Relaxed structures: I-42m Cu2WS4(001) on Fd-3m Ge(100)

1 cell of Cu2WS4(001) on 2 of Ge(100), with [100] along [001]; the film is strained by +4.8% and +4.8% in the plane and −5.7% along its normal. The learned potential PET-MAD placed the film on the substrate, for up to three pairs of terminations. DFT then relaxed up to 6 Å on each side of the interface, with the rest of the substrate held and the rest of the film rigid, and the same atoms of each slab alone.

The strained slab of I-42m Cu2WS4(001) alone (8 Cu, 16 S and 4 W atoms), relaxed in r2SCAN+rVV10:
28
Lattice="4.0008 4.0008 0 -4.0008 4.0008 0 0 0 30.24" pbc="T T F"
S 1.98 2.101 6.666
S 1.98 5.826 6.666
Cu -0.02 1.962 7.915
W 1.98 3.964 7.9
Cu -0.02 5.964 7.915
S 0.123 3.963 9.145
S 3.837 3.963 9.145
S -2.021 2.095 11.516
S -2.019 5.835 11.522
Cu -0.02 1.966 12.738
W -2.023 3.963 12.738
Cu -0.02 5.958 12.738
S -3.89 3.965 13.957
S -0.156 3.96 13.961
S 1.979 2.095 16.279
S 1.982 5.835 16.285
Cu -0.02 1.957 17.501
W 1.977 3.963 17.501
Cu -0.02 5.967 17.502
S 0.11 3.965 18.721
S 3.844 3.96 18.725
S -2.024 2.097 21.104
S -2.025 5.824 21.105
Cu -0.021 1.962 22.319
W -2.025 3.96 22.341
Cu -0.024 5.957 22.317
S -3.891 3.96 23.56
S -0.16 3.959 23.567
